Relaxed point defects in Al2SiCdAs4 (I-4)

Each is one defect in a periodic cell, named by the atoms that it adds and removes. Nearby atoms may have rearranged, and its site needn't be the most stable one. Unless it was free, the lattice is the bulk crystal's, which may come from another functional.

Sb in place of one Si atom (Al12As24Cd6SbSi5, charge -3), loosely relaxed in r2SCAN+rVV10:
48
Lattice="2.8464 -8.5391 -5.7224 2.8464 8.5391 -5.7224 8.5391 -2.8464 5.7224" pbc="T T T"
Al 5.635 0.033 -11.328
Al 5.743 -2.915 -8.626
Cd 8.463 0.06 -8.535
As 4.368 1.746 -7.349
As 4.424 -4.319 -7.136
As 7.007 -1.554 -7.121
Al 2.958 -2.693 -5.919
Si 5.701 -5.756 -5.775
Al 8.531 -2.88 -5.791
Sb 4.89 -0.534 -5.761
Si 11.328 -0.006 -5.765
Al 2.941 2.913 -5.844
Al 8.592 2.786 -5.514
As 9.858 -1.305 -4.46
As 7.128 1.208 -4.475
As 7.185 -4.461 -4.433
As 4.311 4.36 -4.387
As 4.21 -6.903 -4.338
As 12.79 -4.396 -4.29
As 3.733 -2.187 -3.705
Al 2.863 -5.342 -2.982
Al 8.567 -5.715 -2.882
Cd 11.368 -2.678 -2.916
Al 8.586 0.147 -2.95
Cd 5.826 2.778 -2.947
Al 2.888 -0.152 -2.817
Cd 5.962 -2.974 -2.692
As 9.82 -4.192 -1.459
As 9.853 -9.99 -1.355
As 7.22 -7.049 -1.375
As 7.352 -1.291 -1.357
As 4.213 1.367 -1.402
As 9.9 1.472 -1.362
As 7.256 4.283 -1.369
As 4.264 -4.336 -1.207
As 1.492 -1.342 -1.206
Si 2.909 -2.829 0.025
Si 8.602 -2.789 -0.013
Al 5.73 0.006 -0.002
Si 8.567 2.861 -0.007
As 9.952 -7.113 1.113
As 10.206 -1.598 1.281
As 7.175 -4.071 1.36
As 4.301 -1.472 1.403
As 7.169 1.5 1.38
Cd 8.651 -5.649 2.84
Cd 8.653 -0.147 2.799
Al 5.719 -2.835 2.852

Sb in place of one Si atom (Al12As24Cd6SbSi5, charge -2, atomic moments summing to 0.3 μB), relaxed in r2SCAN+rVV10:
48
Lattice="2.8464 -8.5391 -5.7224 2.8464 8.5391 -5.7224 8.5391 -2.8464 5.7224" pbc="T T T"
Al 5.724 -2.889 -8.582
As 4.292 1.625 -7.204
As 4.372 -4.273 -7.099
As 7.104 -1.56 -7.139
Si 5.67 -5.733 -5.761
Al 8.531 -2.898 -5.74
Al 14.177 -2.848 -5.652
Si 11.303 -0.055 -5.733
Al 2.926 2.908 -5.707
Sb 5.652 0.026 -5.499
As 4.215 -6.978 -4.355
As 7.115 -4.427 -4.401
As 9.854 -1.33 -4.393
As 12.82 -4.409 -4.296
As 4.318 4.376 -4.329
As 3.884 -1.696 -4.191
As 7.501 1.631 -4.188
Cd 5.69 -8.529 -2.88
Al 8.536 -5.698 -2.896
Al 2.838 -5.582 -2.904
Cd 11.369 -2.792 -2.888
Cd 5.721 -2.881 -2.841
Al 2.764 -0.099 -2.843
Al 8.665 0.094 -2.823
Cd 5.74 2.858 -2.785
As 7.235 -7.082 -1.379
As 9.832 -4.267 -1.41
As 7.277 -1.351 -1.419
As 4.141 1.349 -1.403
As 9.836 -9.992 -1.343
As 4.183 -4.301 -1.302
As 1.481 -1.395 -1.251
As 9.936 1.433 -1.263
As 7.276 4.318 -1.302
Al 11.245 -5.802 -0.076
Al 5.851 -5.571 0.014
Si 2.879 -2.836 0.023
Si 8.616 -2.76 -0.036
Al 5.72 0.001 -0.044
Si 8.565 2.852 0.009
As 9.883 -7.262 1.293
As 7.21 -4.035 1.343
As 4.337 -1.513 1.348
As 10.079 -1.507 1.334
As 7.105 1.533 1.346
Cd 8.547 -0.045 2.832
Cd 8.557 -5.673 2.858
Al 5.709 -2.85 2.855

Sb in place of one Si atom (Al24As48Cd12SbSi11, charge +1), relaxed in r2SCAN+rVV10:
96
Lattice="-8.5391 -8.5391 -5.7224 8.5391 -8.5391 -5.7224 5.6928 -5.6928 11.4449" pbc="T T T"
As 1.394 -15.527 -10.104
Al 0.02 -14.179 -8.629
As -1.454 -15.519 -7.224
As 1.308 -12.844 -7.065
Al 2.907 -14.18 -5.732
Si 0.002 -11.389 -5.722
Si 5.705 -11.373 -5.735
Al 2.835 -8.551 -5.722
As 4.242 -18.389 -4.376
As -1.452 -12.688 -4.372
As 4.277 -12.661 -4.357
As -4.231 -10.098 -4.389
As 1.442 -10.092 -4.364
As 7.158 -10.081 -4.381
As -1.452 -7.006 -4.361
As 4.226 -6.987 -4.384
As 1.561 -15.633 -4.225
Cd 5.701 -14.233 -2.868
Al -2.845 -11.386 -2.856
Al 2.841 -11.389 -2.857
Al 8.519 -11.446 -2.907
Cd -0.008 -8.552 -2.864
Cd 5.629 -8.597 -2.928
Cd -5.633 -8.491 -2.93
Al -2.846 -5.691 -2.862
Al 2.833 -5.698 -2.86
Al 2.903 -17.103 -2.814
Cd -0.057 -14.179 -2.794
As 9.992 -10.104 -1.499
As -4.128 -12.821 -1.368
As -4.149 -7.091 -1.351
As 1.538 -7.109 -1.365
As -1.541 -4.294 -1.357
As 4.121 -4.271 -1.369
As 1.545 -18.475 -1.346
As 4.173 -15.663 -1.34
As 1.542 -12.772 -1.334
As 7.227 -12.781 -1.344
As -1.545 -9.987 -1.35
As 4.144 -9.993 -1.344
Al 5.714 -17.067 0
Si 2.827 -14.248 0.008
Si 8.542 -14.232 0
Al -0.006 -11.378 0.015
Al 5.63 -11.445 -0.006
Si -2.845 -8.541 0.003
Si 2.84 -8.538 0.004
Sb 8.537 -8.54 -0.002
Al -0.005 -5.711 -0.018
Al 5.636 -5.636 0.011
Si 2.826 -2.833 -0.009
As 4.285 -18.593 1.334
As 4.3 -7.236 1.344
As 1.409 -4.182 1.332
As 1.384 -15.546 1.358
As 7.106 -15.532 1.363
As 4.26 -12.958 1.373
As -1.401 -12.928 1.359
As 9.993 -12.933 1.35
As 1.4 -9.837 1.362
As -1.401 -7.239 1.353
As 6.976 -9.989 1.499
Cd 2.84 -17.076 2.862
Cd 8.535 -17.087 2.868
Al -0.003 -14.23 2.866
Al 5.689 -14.246 2.864
Al 11.387 -14.238 2.865
Cd 8.584 -11.453 2.928
Cd -2.851 -11.389 2.862
Cd 2.829 -11.388 2.863
Al -0.001 -8.536 2.865
Al 5.632 -8.524 2.914
Cd 2.844 -5.707 2.862
As -1.322 -15.624 4.361
As 4.388 -15.647 4.365
As 10.073 -15.632 4.365
As 1.302 -12.838 4.371
As 6.973 -12.849 4.384
As 12.685 -12.829 4.364
As 4.351 -9.952 4.391
As -1.309 -9.941 4.36
As 6.997 -7.161 4.384
As 1.303 -7.138 4.371
Al -2.847 -14.221 5.709
Al 2.854 -14.235 5.713
Si 0.004 -11.38 5.714
Si 5.68 -11.389 5.734
Si 11.39 -11.389 5.723
Al 8.535 -8.556 5.738
Al 2.829 -8.537 5.742
Si 5.702 -5.706 5.736
Al 2.904 -2.908 5.734
As 1.435 -10.086 7.085
As 7.128 -10.088 7.08
As 4.246 -7.001 7.082
Cd 5.687 -8.544 8.584

Sb in place of one Si atom (Al24As48Cd12SbSi11, charge -1), relaxed in r2SCAN+rVV10:
96
Lattice="-8.5391 -8.5391 -5.7224 8.5391 -8.5391 -5.7224 5.6928 -5.6928 11.4449" pbc="T T T"
As 1.408 -15.493 -10.072
Al -0.015 -14.166 -8.597
As -1.429 -15.493 -7.194
As 1.314 -12.826 -7.054
Al -2.879 -14.187 -5.74
Al 2.986 -14.104 -5.711
Si 0.001 -11.386 -5.714
Si 5.774 -11.296 -5.712
Al 2.841 -8.544 -5.693
Sb -0.005 -17.071 -5.526
As 4.248 -18.373 -4.381
As -1.449 -12.692 -4.365
As 4.346 -12.582 -4.368
As -4.235 -10.077 -4.378
As 4.244 -6.97 -4.391
As 1.447 -10.103 -4.347
As 7.21 -10.022 -4.349
As -1.458 -7.011 -4.345
As 1.775 -15.45 -4.185
Cd 5.684 -14.224 -2.872
Al -2.839 -11.383 -2.861
Al 8.561 -11.419 -2.869
Cd -0.005 -8.561 -2.857
Cd -5.662 -8.503 -2.879
Cd 5.662 -8.546 -2.884
Al 2.849 -5.693 -2.86
Al 2.952 -17.004 -2.829
Cd -0.007 -14.2 -2.82
Al 2.841 -11.411 -2.845
Al -2.836 -5.678 -2.849
As 9.981 -10.1 -1.464
As 1.56 -18.441 -1.403
As -4.113 -12.82 -1.364
As 4.137 -9.993 -1.362
As -4.129 -7.074 -1.351
As 1.54 -7.105 -1.372
As -1.526 -4.267 -1.355
As 4.218 -15.657 -1.283
As 1.539 -12.778 -1.3
As 7.221 -12.778 -1.35
As -1.536 -9.996 -1.336
As 4.112 -4.265 -1.346
Al 5.719 -22.713 0.012
Si 2.85 -19.885 -0.019
Al 5.746 -17.043 0.037
Si 2.785 -14.302 0.032
Si 8.546 -14.199 0.007
Al 5.563 -11.504 0.007
Al -5.64 -11.416 -0.029
Al 0.016 -11.374 0.035
Si -2.835 -8.532 0.004
Si 2.851 -8.534 -0.001
Al 0.002 -5.699 -0.023
Si 2.824 -2.824 0.009
As 4.298 -18.567 1.329
As 4.309 -7.241 1.343
As 1.397 -4.182 1.333
As 1.334 -15.603 1.362
As 7.137 -15.502 1.395
As 4.2 -13.004 1.373
As -1.398 -12.933 1.351
As 10.004 -12.896 1.351
As 1.41 -9.818 1.377
As -1.392 -7.227 1.355
As 6.767 -10.181 1.556
Cd -2.836 -11.365 2.845
Cd 2.858 -5.702 2.848
Cd 2.839 -17.082 2.874
Cd 8.547 -17.047 2.925
Al -0.005 -14.233 2.866
Al 5.687 -14.219 2.871
Al 11.403 -14.19 2.861
Cd 2.856 -11.375 2.872
Cd 8.542 -11.435 2.921
Al 5.584 -8.624 2.903
Al 0.014 -8.512 2.881
As 6.985 -7.195 4.323
As -1.319 -15.605 4.381
As 4.389 -15.636 4.367
As 10.116 -15.586 4.381
As 6.982 -12.862 4.423
As 1.302 -12.828 4.373
As 12.707 -12.797 4.372
As -1.294 -9.925 4.371
As 1.315 -7.115 4.39
As 4.3 -9.935 4.472
Al 2.847 -14.236 5.716
Si 0.009 -11.368 5.732
Si 5.668 -11.398 5.748
Al 8.511 -8.582 5.694
Si 5.724 -5.725 5.705
Al 2.805 -8.518 5.799
As 1.418 -10.069 7.128
As 7.128 -10.098 7.079
As 4.26 -6.979 7.093
Cd 5.71 -8.529 8.582

Sb in place of one Si atom (Al24As48Cd12SbSi11, atomic moments summing to 0.5 μB), relaxed in r2SCAN+rVV10:
96
Lattice="-8.5391 -8.5391 -5.7224 8.5391 -8.5391 -5.7224 5.6928 -5.6928 11.4449" pbc="T T T"
As 1.389 -15.511 -10.086
Al -0.014 -14.16 -8.624
As -1.499 -15.46 -7.249
As 1.303 -12.842 -7.061
Al -2.913 -14.159 -5.741
Al 2.918 -14.164 -5.715
Si -0.004 -11.392 -5.723
Si 5.725 -11.347 -5.726
Al 2.829 -8.545 -5.723
As 4.24 -18.386 -4.377
As -1.458 -12.691 -4.373
As 4.291 -12.634 -4.369
As -4.232 -10.092 -4.401
As 1.442 -10.096 -4.37
As 7.181 -10.07 -4.365
As -1.463 -7.007 -4.361
As 4.225 -6.979 -4.404
As 1.619 -15.579 -4.214
Cd 5.698 -14.218 -2.874
Al 8.555 -11.454 -2.901
Al -2.848 -11.385 -2.863
Al 2.84 -11.389 -2.856
Cd -0.011 -8.557 -2.874
Cd 5.635 -8.573 -2.931
Cd -5.64 -8.5 -2.924
Al -2.854 -5.69 -2.857
Al 2.836 -5.698 -2.869
Al 2.914 -17.06 -2.826
Cd -0.042 -14.184 -2.809
As 10.042 -10.158 -1.521
As 1.552 -18.463 -1.374
As -4.11 -12.836 -1.369
As -1.549 -9.984 -1.352
As 4.148 -9.992 -1.354
As 1.541 -7.119 -1.381
As -1.544 -4.288 -1.359
As 4.102 -4.254 -1.377
As 4.188 -15.651 -1.33
As 1.536 -12.764 -1.324
As 7.225 -12.775 -1.345
As -4.153 -7.087 -1.349
Al 5.694 -22.743 0.001
Si 2.849 -19.911 -0.016
Al 5.723 -17.047 -0.003
Si 2.811 -14.258 0.01
Si 8.545 -14.216 0.001
Al -5.621 -11.454 -0.013
Al 5.615 -11.452 0.009
Al -0.007 -11.371 0.019
Si -2.849 -8.539 0.004
Si 2.848 -8.537 -0.002
Sb 8.531 -8.543 -0.002
Al -0.002 -5.718 -0.038
Si 2.814 -2.824 -0.017
As 4.293 -18.571 1.308
As -1.4 -7.232 1.349
As 4.303 -7.231 1.337
As 1.401 -4.196 1.307
As 1.368 -15.56 1.356
As 7.118 -15.521 1.368
As 4.239 -12.97 1.37
As -1.4 -12.932 1.358
As 10 -12.92 1.351
As 1.404 -9.831 1.36
As 6.909 -10.044 1.521
Cd 2.841 -17.078 2.856
Cd 8.528 -17.078 2.888
Al -0.003 -14.229 2.866
Al 5.687 -14.235 2.856
Al 11.391 -14.225 2.861
Cd -2.851 -11.384 2.857
Cd 2.836 -11.382 2.865
Cd 8.567 -11.445 2.921
Al 5.614 -8.559 2.906
Al 0.005 -8.526 2.863
Cd 2.847 -5.702 2.853
As -1.333 -15.608 4.364
As 4.392 -15.641 4.356
As 10.084 -15.619 4.366
As 6.968 -12.854 4.39
As 1.299 -12.829 4.372
As 12.69 -12.822 4.365
As -1.305 -9.934 4.355
As 4.326 -9.941 4.42
As 7 -7.178 4.359
As 1.305 -7.129 4.374
Al 2.851 -14.239 5.703
Si -0.004 -11.375 5.722
Si 5.672 -11.39 5.736
Al 8.532 -8.565 5.718
Si 5.72 -5.722 5.72
Al 2.816 -8.529 5.763
As 1.423 -10.08 7.098
As 7.125 -10.087 7.075
As 4.254 -6.995 7.085
Cd 5.691 -8.542 8.586

Sb in place of one Si atom (Al12As24Cd6SbSi5, charge +1), relaxed in HSE06:
48
Lattice="2.8464 -8.5391 -5.7224 2.8464 8.5391 -5.7224 8.5391 -2.8464 5.7224" pbc="T T T"
Al 5.663 -2.895 -8.629
As 7.116 -1.55 -7.202
As 4.259 1.525 -7.213
As 4.382 -4.249 -7.075
Si 5.688 -5.689 -5.729
Al 8.573 -2.902 -5.712
Al 14.219 -2.849 -5.721
Sb 5.696 -0.001 -5.727
Si 11.375 -0.01 -5.741
As 4.238 -6.988 -4.386
As 7.139 -4.405 -4.37
As 12.828 -4.402 -4.378
As 9.91 -1.295 -4.397
As 4.259 4.382 -4.385
As 4.144 -1.432 -4.246
As 7.239 1.426 -4.237
Cd 5.736 -8.498 -2.923
Al 2.865 -5.657 -2.904
Al 8.542 -5.7 -2.865
Cd 11.318 -2.899 -2.931
Cd 5.736 -2.905 -2.804
Al 2.805 0.014 -2.815
Al 8.583 -0.022 -2.82
Cd 5.646 2.891 -2.796
As 9.846 -9.981 -1.352
As 7.231 -7.096 -1.357
As 4.143 -4.316 -1.326
As 9.835 -4.29 -1.348
As 1.52 -1.415 -1.334
As 7.242 -1.401 -1.345
As 4.147 1.395 -1.33
As 9.853 1.42 -1.341
As 7.263 4.289 -1.349
Al 5.751 -5.654 -0.003
Al 11.335 -5.736 -0.026
Si 2.853 -2.84 -0.004
Si 8.556 -2.83 0
Al 5.704 -0.002 0.008
Al 11.361 0.032 0.011
Si 8.537 2.84 -0.003
As 9.952 -7.247 1.344
As 4.309 -1.557 1.344
As 7.121 -4.12 1.358
As 10.004 -1.541 1.354
As 7.098 1.545 1.353
Cd 8.538 -5.69 2.855
Al 5.704 -2.842 2.859
Cd 8.54 -0.003 2.855

Sb in place of one Si atom (Al12As24Cd6SbSi5, atomic moments summing to 0.5 μB), relaxed in HSE06:
48
Lattice="2.8464 -8.5391 -5.7224 2.8464 8.5391 -5.7224 8.5391 -2.8464 5.7224" pbc="T T T"
Al 5.704 -2.914 -8.626
As 7.174 -1.616 -7.225
As 4.215 1.595 -7.244
As 4.383 -4.25 -7.076
Si 5.678 -5.699 -5.727
Al 8.577 -2.916 -5.733
Al 14.203 -2.852 -5.69
Sb 5.693 -0.009 -5.742
Si 11.356 -0.012 -5.744
As 4.22 -6.977 -4.366
As 7.136 -4.41 -4.375
As 9.891 -1.299 -4.416
As 4.27 4.354 -4.391
As 12.827 -4.415 -4.346
As 4.09 -1.481 -4.216
As 7.285 1.453 -4.214
Cd 5.726 -8.51 -2.921
Al 8.539 -5.699 -2.866
Al 2.829 -5.622 -2.905
Cd 11.323 -2.862 -2.936
Cd 5.727 -2.906 -2.805
Al 2.787 -0.02 -2.815
Al 8.604 0.005 -2.826
Cd 5.667 2.88 -2.791
As 7.222 -7.088 -1.36
As 9.836 -4.277 -1.364
As 7.252 -1.391 -1.364
As 9.843 -9.982 -1.346
As 4.151 -4.321 -1.316
As 1.502 -1.412 -1.303
As 4.135 1.386 -1.341
As 9.863 1.424 -1.32
As 7.275 4.284 -1.337
Al 5.753 -5.652 0.026
Al 11.327 -5.726 -0.027
Si 2.855 -2.848 0.002
Si 8.566 -2.815 -0.006
Al 5.707 -0.004 -0.008
Al 11.371 0.037 -0.007
Si 8.546 2.84 0.001
As 9.936 -7.229 1.312
As 4.318 -1.553 1.336
As 7.137 -4.103 1.355
As 10.015 -1.534 1.352
As 7.096 1.542 1.35
Cd 8.54 -5.689 2.86
Al 5.704 -2.844 2.861
Cd 8.543 -0.008 2.855

Sb in place of one Si atom (Al12As24Cd6SbSi5, charge -1), relaxed in HSE06:
48
Lattice="2.8464 -8.5391 -5.7224 2.8464 8.5391 -5.7224 8.5391 -2.8464 5.7224" pbc="T T T"
Al 5.706 -2.886 -8.588
As 7.075 -1.53 -7.151
As 4.337 1.574 -7.193
As 4.365 -4.277 -7.1
Si 5.673 -5.73 -5.77
Al 8.526 -2.891 -5.729
Al 14.187 -2.847 -5.66
Si 11.307 -0.051 -5.738
Al 2.936 2.899 -5.703
Sb 5.687 0.025 -5.498
As 4.226 -6.971 -4.369
As 7.109 -4.431 -4.401
As 9.861 -1.32 -4.392
As 12.818 -4.4 -4.308
As 4.318 4.387 -4.33
As 3.898 -1.669 -4.222
As 7.491 1.63 -4.192
Cd 5.693 -8.516 -2.885
Al 8.533 -5.699 -2.894
Al 2.858 -5.593 -2.898
Cd 11.363 -2.801 -2.881
Cd 5.705 -2.877 -2.846
Al 2.76 -0.104 -2.847
Al 8.655 0.096 -2.821
Cd 5.735 2.861 -2.782
As 7.234 -7.083 -1.373
As 9.828 -4.273 -1.4
As 7.27 -1.357 -1.418
As 4.135 1.351 -1.4
As 9.838 -9.986 -1.34
As 4.183 -4.294 -1.295
As 1.486 -1.404 -1.254
As 9.931 1.437 -1.265
As 7.278 4.313 -1.304
Al 11.236 -5.816 -0.058
Al 5.853 -5.565 0.021
Si 2.881 -2.831 0.024
Si 8.613 -2.76 -0.041
Al 5.712 -0.007 -0.037
Si 8.566 2.855 0.018
As 9.878 -7.285 1.313
As 7.219 -4.028 1.342
As 10.072 -1.512 1.331
As 7.099 1.538 1.333
As 4.334 -1.526 1.358
Cd 8.539 -0.041 2.824
Cd 8.557 -5.67 2.857
Al 5.721 -2.852 2.857

Sb in place of one Si atom (Al12As24Cd6SbSi5, charge -3), relaxed in HSE06:
48
Lattice="2.8464 -8.5391 -5.7224 2.8464 8.5391 -5.7224 8.5391 -2.8464 5.7224" pbc="T T T"
Al 5.639 0.026 -11.331
Al 5.75 -2.915 -8.619
Cd 8.458 0.054 -8.526
As 4.377 1.727 -7.342
As 4.429 -4.327 -7.136
As 6.991 -1.544 -7.102
Al 2.975 -2.678 -5.933
Si 5.703 -5.757 -5.773
Al 8.528 -2.873 -5.786
Sb 4.883 -0.547 -5.777
Si 11.334 -0.001 -5.759
Al 2.954 2.905 -5.843
Al 8.59 2.797 -5.514
As 9.855 -1.293 -4.46
As 7.147 1.211 -4.488
As 7.18 -4.463 -4.431
As 4.319 4.358 -4.387
As 4.211 -6.905 -4.339
As 12.793 -4.401 -4.289
As 3.733 -2.168 -3.715
Al 2.851 -5.354 -2.982
Cd 5.833 2.768 -2.952
Al 8.562 -5.716 -2.878
Cd 11.365 -2.686 -2.918
Al 8.589 0.164 -2.947
Al 2.88 -0.146 -2.812
Cd 5.951 -2.966 -2.697
As 9.814 -4.188 -1.454
As 7.218 -7.052 -1.365
As 7.356 -1.287 -1.36
As 4.213 1.37 -1.4
As 7.252 4.282 -1.36
As 9.85 -9.988 -1.349
As 9.905 1.468 -1.346
As 4.255 -4.337 -1.215
As 1.495 -1.352 -1.21
Si 2.909 -2.833 0.02
Si 8.599 -2.783 -0.015
Al 5.727 0 -0.003
Si 8.568 2.864 -0.006
As 9.969 -7.106 1.099
As 10.197 -1.598 1.279
As 7.182 -4.068 1.36
As 4.297 -1.483 1.403
As 7.161 1.508 1.371
Cd 8.653 -5.664 2.836
Cd 8.642 -0.139 2.796
Al 5.718 -2.839 2.857

Sb in place of one Si atom (Al12As24Cd6SbSi5, charge -2, atomic moments summing to 0.3 μB), relaxed in HSE06:
48
Lattice="2.8464 -8.5391 -5.7224 2.8464 8.5391 -5.7224 8.5391 -2.8464 5.7224" pbc="T T T"
Al 5.737 -2.887 -8.572
As 4.302 1.613 -7.195
As 4.371 -4.275 -7.101
As 7.092 -1.544 -7.115
Si 5.668 -5.728 -5.761
Al 8.524 -2.9 -5.742
Si 11.306 -0.049 -5.736
Al 2.931 2.903 -5.71
Al 14.179 -2.854 -5.649
Sb 5.644 0.033 -5.505
As 4.211 -6.971 -4.357
As 7.119 -4.441 -4.397
As 9.853 -1.328 -4.406
As 12.824 -4.418 -4.29
As 4.319 4.381 -4.337
As 3.901 -1.68 -4.207
As 7.482 1.607 -4.204
Cd 5.678 -8.535 -2.877
Al 8.542 -5.697 -2.886
Al 2.838 -5.579 -2.894
Cd 11.37 -2.792 -2.888
Cd 5.722 -2.882 -2.846
Al 2.779 -0.095 -2.846
Al 8.666 0.093 -2.828
Cd 5.738 2.855 -2.794
As 7.23 -7.09 -1.384
As 9.832 -4.256 -1.399
As 7.275 -1.353 -1.426
As 4.145 1.356 -1.392
As 9.839 -9.989 -1.338
As 4.186 -4.295 -1.293
As 1.483 -1.392 -1.26
As 9.933 1.433 -1.257
As 7.269 4.313 -1.3
Al 11.249 -5.798 -0.073
Al 5.848 -5.582 0.019
Si 2.876 -2.828 0.018
Si 8.609 -2.751 -0.035
Al 5.722 -0.004 -0.04
Si 8.567 2.857 0.007
As 9.889 -7.267 1.29
As 7.205 -4.031 1.337
As 10.08 -1.514 1.332
As 7.104 1.542 1.34
As 4.337 -1.522 1.351
Cd 8.545 -0.044 2.827
Cd 8.554 -5.675 2.855
Al 5.71 -2.852 2.862
